Relaxed structures from a DFT study of randomly placed O atoms on C sites in TaC (Fm-3m); 5.8 per 100 lattice sites, or 12% of the C sites

They can include metastable forms, forms that only their symmetry keeps from distorting, and reference structures, such as a clean host or a free molecule. Many lattices were held, and may come from another functional. Learned potentials proposed many of the starting structures, and made any amorphous part.

A periodic cell (92 C, 12 O and 104 Ta atoms), relaxed in PBEsol with the lattice free:
208
Lattice="6.6776 -8.9001 6.687 -11.1207 -6.6738 -0.0068 4.4409 -6.6728 -11.131" pbc="T T T"
C -4.424 -15.575 -8.885
C -2.226 -13.37 -8.91
Ta -4.475 -13.328 -8.876
Ta 2.216 -11.155 -8.934
C -4.469 -11.129 -8.903
Ta -2.242 -11.146 -8.938
C -0.009 -11.148 -8.911
Ta -0.027 -9.04 -8.908
C -2.229 -8.886 -8.914
C 2.198 -8.88 -8.88
Ta 4.46 -8.934 -8.901
C 4.463 -6.661 -8.895
Ta 2.367 -6.631 -8.874
Ta -0.01 -13.317 -8.78
O -6.662 -11.076 -6.759
Ta -2.198 -17.82 -6.657
O -2.226 -15.659 -6.672
Ta -4.559 -15.583 -6.68
Ta 0.134 -15.608 -6.705
C 2.251 -15.571 -6.695
C -4.452 -13.361 -6.685
C -0.013 -13.375 -6.672
Ta 6.559 -13.368 -6.714
Ta 2.241 -13.343 -6.708
C 4.439 -13.331 -6.673
Ta -2.245 -13.216 -6.696
Ta -4.343 -11.131 -6.711
C -2.212 -11.109 -6.682
C 2.218 -11.116 -6.678
C 6.693 -11.131 -6.674
C -4.468 -8.913 -6.688
Ta -2.223 -8.923 -6.7
C -0.002 -8.889 -6.684
Ta 2.216 -8.891 -6.71
C 4.43 -8.909 -6.66
Ta 4.464 -6.786 -6.653
C 2.228 -6.664 -6.696
Ta 2.073 -4.459 -6.701
C 0.004 -17.827 -6.645
Ta -0.012 -11.121 -6.648
Ta 4.449 -11.093 -6.635
Ta -0.006 -6.681 -6.557
Ta 6.714 -15.607 -4.574
Ta 2.24 -6.653 -4.576
Ta -2.223 -6.643 -4.574
O -0.049 -20.023 -4.463
C -2.219 -17.827 -4.452
C 2.212 -17.8 -4.454
C 6.684 -17.775 -4.458
Ta -0.025 -17.656 -4.459
C -4.443 -15.568 -4.472
C -0.027 -15.563 -4.478
Ta 2.21 -15.578 -4.452
C -2.239 -13.372 -4.473
Ta -0.014 -13.409 -4.493
C 6.659 -13.37 -4.452
Ta -4.458 -13.35 -4.503
C 2.229 -13.349 -4.461
C -4.474 -11.13 -4.492
Ta -2.248 -11.127 -4.452
C -0.009 -11.134 -4.467
Ta 6.689 -11.11 -4.48
C -6.672 -8.916 -4.476
Ta -4.47 -8.923 -4.458
C -4.443 -6.677 -4.466
C 0 -6.661 -4.459
C 2.233 -4.452 -4.465
Ta 2.335 -19.997 -4.411
Ta 4.459 -17.801 -4.443
C 4.457 -15.577 -4.423
C 8.918 -15.563 -4.414
Ta 4.472 -13.355 -4.437
Ta 2.229 -11.123 -4.444
C 4.447 -11.114 -4.433
C -2.243 -8.879 -4.447
Ta -0.006 -8.876 -4.409
C 2.22 -8.878 -4.444
Ta 4.439 -8.867 -4.4
C 4.44 -6.668 -4.438
Ta -0.005 -4.43 -4.416
Ta -2.246 -15.588 -4.307
Ta 8.76 -13.373 -4.285
Ta -6.689 -11.16 -4.296
Ta 0.001 -11.128 -2.381
Ta -4.575 -6.661 -2.364
Ta -0.098 -6.634 -2.364
Ta -0.002 -20.004 -2.261
Ta -4.448 -11.101 -2.266
C -0.002 -8.875 -2.256
Ta 0.122 -2.215 -2.27
Ta -2.198 -17.816 -2.222
C 0.006 -17.805 -2.232
Ta 2.207 -17.844 -2.226
Ta -4.451 -15.632 -2.243
C -2.221 -15.562 -2.208
Ta 0.032 -15.576 -2.241
C 2.217 -15.563 -2.214
Ta 4.306 -15.569 -2.236
O 6.647 -15.59 -2.188
C -4.446 -13.359 -2.222
C 4.446 -13.356 -2.223
Ta -2.246 -13.3 -2.219
C -0.013 -13.332 -2.231
Ta 2.204 -13.276 -2.215
C 8.879 -13.349 -2.176
Ta 6.664 -13.199 -2.227
C -6.702 -11.143 -2.216
C -2.209 -11.138 -2.211
C 2.196 -11.13 -2.2
Ta 4.416 -11.111 -2.221
C 6.659 -11.12 -2.215
Ta -2.217 -9.064 -2.221
Ta 2.199 -9.04 -2.203
C -8.876 -8.891 -2.233
Ta -6.675 -8.894 -2.2
C -4.434 -8.861 -2.227
C 4.424 -8.884 -2.211
C -6.682 -6.684 -2.219
O -2.302 -6.688 -2.207
O 2.059 -6.687 -2.167
Ta 4.609 -6.69 -2.229
Ta -2.183 -4.529 -2.207
C 0.005 -4.432 -2.217
Ta 2.171 -4.347 -2.218
Ta -0.046 -8.833 -0.168
O -4.27 -6.667 -0.07
O 0.089 -6.657 -0.069
C -2.222 -17.81 -0.008
Ta -0.006 -17.644 -0.011
C -4.451 -15.568 0.012
Ta -2.236 -15.574 -0.034
C 0 -15.565 -0.001
Ta 2.228 -15.568 0.046
C 4.453 -15.595 -0.033
Ta -0.002 -13.504 -0.013
Ta 4.472 -13.376 0.002
C 6.651 -13.355 0.003
C -2.22 -13.327 -0.005
C 2.214 -13.326 0.008
Ta -6.673 -11.12 -0.044
C -4.463 -11.135 0.003
Ta -2.338 -11.091 0.023
Ta 2.335 -11.093 0.029
C 4.461 -11.129 -0.014
Ta 6.658 -11.103 0.038
Ta -4.402 -8.999 -0.023
Ta -8.883 -8.908 0.027
C -6.648 -8.889 -0.022
C -2.218 -8.89 -0.014
C 2.172 -8.892 0.028
Ta 4.42 -8.881 -0.017
C -8.911 -6.661 0.002
Ta -6.811 -6.676 0.018
C 4.457 -6.665 -0.011
C -6.643 -4.464 -0.012
C -2.229 -4.459 -0.013
C 2.199 -4.497 0.002
Ta -4.429 -4.326 -0.035
Ta -0.026 -4.28 -0.037
C -0.02 -2.221 -0.026
Ta 0.011 -0.143 -0.018
Ta -4.45 -13.351 0.061
O -0.01 -11.019 0.062
Ta -2.107 -6.717 0.141
Ta 2.324 -6.715 0.161
Ta -2.255 -2.191 0.168
Ta 4.428 -11.14 2.128
O -0.01 -8.951 2.129
Ta -6.631 -8.899 2.083
Ta 4.43 -6.68 2.143
Ta -2.191 -17.822 2.193
C -2.237 -15.577 2.206
Ta -0.006 -15.536 2.245
C -4.442 -13.349 2.232
Ta -2.194 -13.333 2.197
C 0.009 -13.348 2.216
Ta 2.235 -13.325 2.235
C 4.452 -13.331 2.246
C -6.661 -11.12 2.231
C -2.184 -11.107 2.208
C 2.213 -11.109 2.23
C 6.667 -11.124 2.245
C -4.464 -8.875 2.206
Ta -2.346 -8.912 2.189
C -2.206 -6.701 2.243
C 0.011 -4.453 2.223
Ta -4.484 -15.585 2.253
Ta 0.025 -11.251 2.339
Ta -4.461 -11.113 2.274
Ta 2.371 -8.913 2.275
C 4.469 -8.914 2.25
C 2.206 -6.692 2.255
Ta -0.002 -6.543 2.325
Ta 2.262 -4.456 2.251
Ta -4.314 -13.349 4.309
Ta -2.201 -15.594 4.43
Ta -2.219 -11.127 4.448
Ta 2.113 -11.129 4.432
C 2.226 -8.917 4.445
C -4.442 -15.557 4.468
C -2.208 -13.358 4.463
Ta 0.006 -13.364 4.463
C 2.252 -13.358 4.457
C -0.016 -11.122 4.47
O 4.468 -11.092 4.451
Ta 4.461 -8.817 4.498
O 4.52 -6.653 4.536
Ta -0.013 -8.893 4.583

A periodic cell (92 C, 12 O and 104 Ta atoms), relaxed in PBEsol with the lattice free:
208
Lattice="-11.1296 -0.0108 -6.6774 -4.4396 8.9049 8.8971 4.4559 8.9117 -8.8956" pbc="T T T"
C -6.658 8.895 -13.354
Ta -4.418 8.932 -13.344
C -6.626 6.702 -11.12
Ta -4.469 6.681 -11.125
Ta -8.744 6.762 -11.124
Ta -6.658 8.887 -11.141
C -4.429 8.907 -11.125
Ta -2.193 8.878 -11.135
C 0.008 8.875 -11.115
C -6.673 11.132 -11.137
Ta -4.446 11.136 -11.094
Ta -2.23 11.117 -9.043
C -6.68 4.416 -8.915
Ta -6.707 6.647 -8.891
C -8.934 6.662 -8.923
C -4.454 6.695 -8.898
Ta -2.203 6.663 -8.896
Ta -8.754 8.869 -8.92
C -6.655 8.902 -8.896
Ta -4.46 8.901 -8.899
C -2.229 8.91 -8.876
C 2.232 8.908 -8.893
Ta -0.005 8.951 -8.871
C -8.888 11.113 -8.883
C -4.438 11.126 -8.88
Ta -6.665 11.155 -8.915
Ta -8.897 13.341 -8.887
C -6.673 13.364 -8.911
Ta -8.821 4.468 -8.759
Ta 0.004 6.763 -6.77
Ta -2.237 13.48 -6.799
Ta -11.129 -0.002 -6.667
Ta -8.916 2.204 -6.705
C -6.668 2.212 -6.664
C -8.894 4.448 -6.666
Ta -6.648 4.444 -6.685
C -4.48 4.431 -6.699
Ta -2.388 4.461 -6.687
Ta -8.912 6.696 -6.684
C -6.677 6.674 -6.667
Ta -4.453 6.679 -6.675
C -2.227 6.657 -6.68
C -8.906 8.896 -6.69
Ta -6.679 8.889 -6.654
C -4.443 8.916 -6.672
C -0.004 8.937 -6.68
Ta 2.233 8.886 -6.654
Ta -8.878 11.112 -6.65
C -6.688 11.122 -6.68
Ta -4.574 11.142 -6.687
C 2.257 11.128 -6.687
Ta -11.114 13.333 -6.671
C -8.882 13.358 -6.676
Ta -6.634 13.363 -6.691
C -11.104 15.579 -6.671
Ta -8.875 15.58 -6.689
C -6.658 15.578 -6.651
C -11.127 6.668 -6.64
C 2.218 6.664 -6.645
Ta -2.229 8.759 -6.639
Ta -11.121 8.904 -6.553
Ta 0.147 11.154 -6.643
C -4.41 13.365 -6.62
Ta -11.139 4.434 -6.536
O -2.24 11.196 -6.531
Ta -0.202 4.79 -4.649
Ta -0.014 9.07 -4.584
Ta -11.157 11.131 -4.569
Ta -11.139 2.202 -4.463
Ta -8.883 4.431 -4.484
Ta -4.426 4.422 -4.465
C -2.243 4.438 -4.468
O 2.005 4.539 -4.523
Ta -11.107 6.671 -4.486
Ta -2.38 6.688 -4.454
Ta -6.659 11.115 -4.459
C -4.399 11.116 -4.457
Ta 0.133 13.317 -4.465
C -6.673 13.366 -4.451
C -8.885 15.588 -4.462
Ta -6.783 15.591 -4.457
C -8.906 2.218 -4.449
Ta -6.695 2.209 -4.423
C -4.436 2.203 -4.445
C -11.127 4.441 -4.444
C -6.668 4.438 -4.444
C -8.881 6.665 -4.438
Ta -6.662 6.66 -4.45
C -4.479 6.673 -4.448
C -11.118 8.905 -4.414
Ta -8.916 8.896 -4.436
C -6.673 8.882 -4.449
C -2.204 8.866 -4.438
C 2.216 8.904 -4.433
Ta -4.432 8.959 -4.449
Ta -2.166 10.979 -4.399
C -8.907 11.114 -4.45
Ta 2.211 11.102 -4.429
C -0.001 11.171 -4.436
Ta -4.554 13.208 -4.418
C -11.09 13.341 -4.428
Ta -8.896 13.33 -4.445
O -2.265 13.357 -4.443
O -4.351 15.509 -4.424
Ta -11.093 15.572 -4.447
O 0.143 6.874 -4.279
O 0.117 4.588 -2.603
C -2.166 2.247 -2.257
Ta -2.316 8.737 -2.256
Ta -8.74 11.103 -2.339
O -2.248 11.1 -2.255
C -4.414 13.35 -2.262
C -6.664 2.211 -2.235
Ta -4.411 2.198 -2.236
C -8.898 4.444 -2.238
Ta -6.67 4.448 -2.188
C -4.446 4.438 -2.214
C -13.339 4.451 -2.232
Ta -11.126 4.457 -2.232
Ta -2.314 4.48 -2.23
C -2.202 6.638 -2.241
C -11.129 6.663 -2.232
Ta -8.887 6.673 -2.198
C -6.66 6.663 -2.231
Ta -4.432 6.664 -2.215
Ta -11.099 8.766 -2.237
O -0.04 8.83 -2.193
C -13.332 8.889 -2.223
C -8.9 8.912 -2.212
Ta -6.679 8.872 -2.225
C -4.455 8.904 -2.223
O -11.192 11.149 -2.191
C -6.686 11.119 -2.207
Ta -4.598 11.139 -2.233
Ta 0.105 11.278 -2.234
C -8.906 13.321 -2.211
Ta -6.675 13.375 -2.204
C 0.005 13.379 -2.235
Ta -11.015 13.474 -2.217
C -6.659 15.581 -2.24
C -2.223 15.585 -2.229
Ta 0.02 15.576 -2.218
Ta 0.029 2.082 -2.138
Ta 0.008 6.648 -2.056
Ta -2.204 13.474 -2.102
Ta -4.44 15.566 -2.089
O -9 11.11 -0.057
C -13.406 11.177 -0.053
Ta -4.449 13.333 -0.139
C -4.462 2.215 0.018
Ta -2.217 2.237 -0.045
C -0.004 2.224 -0.017
Ta -8.893 4.432 0.013
C -6.661 4.441 0
Ta -4.439 4.402 0.03
C -2.22 4.449 -0.014
C -8.899 6.647 -0.017
C -13.338 6.672 0.006
Ta -11.12 6.672 0.026
Ta -6.67 6.689 -0.013
C -4.443 6.658 -0.003
Ta -2.21 6.661 -0.013
Ta -8.904 8.796 -0.007
Ta -13.316 8.927 0.01
C -11.111 8.928 -0.022
C -6.678 8.911 -0.001
Ta -4.436 8.895 -0.003
C -2.206 8.902 -0.042
C -4.426 11.12 0.027
C 0.004 11.114 -0.046
C -6.684 13.339 0.016
C -2.209 13.355 0.008
Ta -8.924 13.49 -0.017
C -4.426 15.581 0.02
Ta -2.203 15.582 0.02
Ta -11.287 11.128 0.1
Ta -6.549 11.132 0.057
Ta -2.241 11.12 0.163
Ta -8.908 6.671 2.093
Ta -2.072 13.379 2.125
C -4.483 4.449 2.236
Ta -2.241 4.462 2.21
C -6.689 6.671 2.239
Ta -4.45 6.688 2.216
C -2.216 6.674 2.226
C -13.337 8.888 2.227
Ta -11.09 8.888 2.224
C -8.895 8.886 2.214
Ta -6.705 8.884 2.221
C -4.437 8.856 2.215
Ta -2.191 8.89 2.221
Ta -4.445 10.946 2.212
C -6.632 11.145 2.241
O -4.363 13.285 2.194
Ta -8.865 11.096 2.319
C -2.25 11.166 2.276
C -4.432 6.655 4.448
Ta -4.43 8.795 4.445
C -11.097 8.881 4.444
C -6.656 8.898 4.447
Ta -8.886 8.981 4.436
Ta -2.282 11.006 4.423
Ta -6.702 11.076 4.439
O -4.346 11.645 4.351
Ta -2.245 6.711 4.465
Ta -6.556 6.794 4.452
Ta -6.683 8.88 6.667
C -4.435 8.886 6.686

A periodic cell (92 C, 12 O and 104 Ta atoms), relaxed in PBEsol with the lattice free:
208
Lattice="0.0047 -8.9003 8.9054 -4.4407 8.8909 8.8936 -13.3651 -2.2296 -2.238" pbc="T T T"
Ta -13.335 -4.337 -0.008
C -13.359 -2.2 -0.001
Ta -11.164 -2.209 -0.05
C -8.932 -2.226 -0.019
Ta -6.674 -2.24 0.016
Ta -9 -0.157 0.011
Ta -13.354 0.004 0.121
Ta -4.329 -0.033 0.119
C -13.359 -4.476 2.209
C -8.884 -4.472 2.197
Ta -11.135 -4.439 2.234
Ta -13.379 -2.248 2.236
C -11.138 -2.237 2.223
Ta -8.891 -2.222 2.214
C -6.677 -2.236 2.184
Ta -4.455 -2.239 2.2
C -2.203 -2.244 2.229
Ta -11.109 -0.141 2.215
C -13.341 0.007 2.225
C -8.913 0.037 2.193
C -4.455 -0.01 2.231
Ta -2.21 -0.011 2.217
Ta -4.483 2.221 2.238
Ta -13.336 -6.691 2.328
Ta -6.654 -4.462 2.332
Ta -6.702 -0.012 2.349
Ta -8.783 2.239 2.331
Ta -6.677 -2.204 4.305
Ta -6.678 2.217 4.339
Ta -11.17 -6.718 4.448
C -8.909 -6.663 4.443
Ta -13.413 -4.468 4.431
C -2.201 -4.453 4.439
C -11.143 -4.448 4.437
C -13.356 -2.239 4.429
Ta -2.208 -2.238 4.422
C -15.566 -0.007 4.436
Ta -13.383 0.007 4.428
C -11.137 0.011 4.423
Ta -8.895 -0.017 4.447
Ta -4.435 -0.01 4.441
C -13.343 2.219 4.407
Ta -2.225 2.201 4.429
C -11.13 4.439 4.436
C -13.367 -6.686 4.473
Ta -8.882 -4.403 4.457
C -6.669 -4.432 4.464
Ta -4.447 -4.446 4.466
Ta -11.098 -2.201 4.457
C -8.877 -2.222 4.457
C -4.455 -2.23 4.459
C -6.664 0.004 4.473
C -2.223 -0.014 4.456
Ta -15.577 2.226 4.463
Ta -11.11 2.2 4.543
C -8.893 2.214 4.453
C -4.456 2.217 4.462
C -6.657 4.435 4.455
Ta -4.43 4.434 4.475
C -2.234 4.44 4.458
Ta -8.905 -6.648 6.51
Ta -11.129 -4.465 6.527
Ta -13.319 -2.234 6.544
Ta -11.159 4.468 6.525
O -13.376 -8.913 6.624
O -6.677 -2.187 6.625
Ta -11.128 -0.024 6.649
Ta -13.371 2.188 6.557
Ta -9.017 2.244 6.649
O -6.662 2.176 6.641
Ta -10.995 -8.891 6.682
C -8.92 -8.879 6.68
C -11.13 -6.682 6.664
C -6.687 -6.718 6.692
C -2.228 -6.706 6.68
Ta -13.368 -6.554 6.67
Ta -4.441 -6.564 6.669
Ta -6.704 -4.603 6.666
Ta -2.206 -4.489 6.681
C -13.335 -4.428 6.692
C -8.915 -4.444 6.69
C -4.453 -4.424 6.671
C -11.158 -2.257 6.692
C -15.553 -2.235 6.679
Ta -9.05 -2.231 6.681
Ta -4.306 -2.233 6.681
C -2.212 -2.237 6.672
Ta -15.589 -0.011 6.696
C -13.354 -0.02 6.659
C -8.869 0 6.664
Ta -6.657 -0.008 6.65
C -4.456 -0.027 6.655
Ta -2.25 0.003 6.692
C -15.597 2.211 6.675
C -11.165 2.234 6.687
Ta -4.304 2.173 6.678
Ta -15.571 4.414 6.676
C -13.35 4.415 6.686
C -8.922 4.421 6.677
C -4.46 4.414 6.655
Ta -6.684 4.595 6.662
Ta -8.923 6.533 6.692
Ta -4.436 6.657 6.666
Ta -11.301 -6.775 8.77
Ta -4.458 0.005 8.848
Ta -4.468 4.438 8.758
C -11.14 -8.896 8.901
O -6.653 -8.92 8.864
C -2.215 -8.896 8.899
C -13.393 -6.735 8.884
O -9.024 -6.693 8.939
C -4.464 -6.699 8.898
Ta -2.365 -6.679 8.898
Ta -6.536 -6.555 8.891
Ta -13.453 -4.611 8.902
C -2.227 -4.466 8.891
C -15.572 -4.445 8.893
C -6.649 -4.415 8.889
Ta -4.476 -4.434 8.891
Ta -8.756 -4.346 8.881
Ta -15.714 -2.21 8.879
O -13.322 -2.201 8.91
C -8.866 -2.228 8.885
C -4.45 -2.222 8.897
Ta -2.212 -2.216 8.922
Ta -11.02 -2.076 8.888
C -15.575 -0.019 8.888
Ta -13.389 0.041 8.872
C -11.117 -0.01 8.887
Ta -8.851 -0.024 8.911
C -6.658 -0.015 8.875
Ta -10.983 2.052 8.886
Ta -15.524 2.171 8.866
C -8.866 2.217 8.874
C -4.458 2.23 8.9
O -13.311 2.27 8.901
C -15.597 4.427 8.898
Ta -8.748 4.441 8.879
C -6.64 4.421 8.89
O -11.185 4.454 8.869
Ta -13.483 4.604 8.895
C -4.445 6.634 8.904
C -8.909 6.669 8.879
Ta -6.674 6.661 8.911
Ta -4.472 8.758 8.92
O -11.11 -4.524 8.979
Ta -6.662 -2.229 9.035
Ta -6.661 2.205 9.041
O -11.036 -6.613 10.973
Ta -13.488 -6.654 11.112
C -6.664 -6.703 11.077
C -2.218 -6.688 11.114
C -8.94 -4.483 11.089
Ta -6.684 -4.48 11.128
Ta -2.181 -4.473 11.1
Ta -15.556 -4.443 11.105
C -13.326 -4.446 11.09
C -4.433 -4.449 11.14
Ta -8.911 -2.273 11.11
C -15.566 -2.233 11.106
C -11.142 -2.227 11.102
C -6.657 -2.231 11.136
Ta -4.408 -2.234 11.131
Ta -15.556 -0.009 11.074
C -13.358 -0.019 11.092
Ta -11.163 -0.014 11.128
C -8.884 -0.011 11.117
Ta -6.622 0.021 11.112
C -4.444 -0.026 11.119
Ta -4.402 2.112 11.145
C -15.573 2.22 11.091
C -11.151 2.225 11.083
Ta -8.914 2.238 11.104
C -6.649 2.24 11.141
C -8.922 4.442 11.112
Ta -6.818 4.445 11.125
O -4.357 4.447 11.147
Ta -11.142 -4.336 11.269
Ta -13.354 -2.238 11.253
Ta -13.371 2.207 11.256
Ta -8.875 -0.008 13.19
C -15.584 -4.454 13.338
Ta -13.374 -4.47 13.327
Ta -8.869 -4.462 13.338
Ta -6.696 -2.221 13.328
C -15.604 -0.026 13.34
Ta -13.369 -0.019 13.315
C -11.113 -0.011 13.342
Ta -11.07 2.208 13.348
C -8.889 2.199 13.348
Ta -6.695 2.216 13.326
C -4.441 2.225 13.317
Ta -15.646 -2.221 13.358
C -13.371 -2.24 13.351
Ta -11.077 -2.229 13.376
C -8.889 -2.212 13.364
C -4.443 -2.235 13.352
C -6.682 -0.01 13.358
Ta -4.449 0 13.363
Ta -4.45 2.233 15.429
Ta -13.335 -2.259 15.539
Ta -11.279 0.025 15.463
C -15.603 -2.229 15.552
C -11.112 -2.194 15.598
C -6.679 -2.206 15.564
O -9.004 -0.002 15.646
Ta -6.528 -0.032 15.583
C -4.445 0.001 15.596
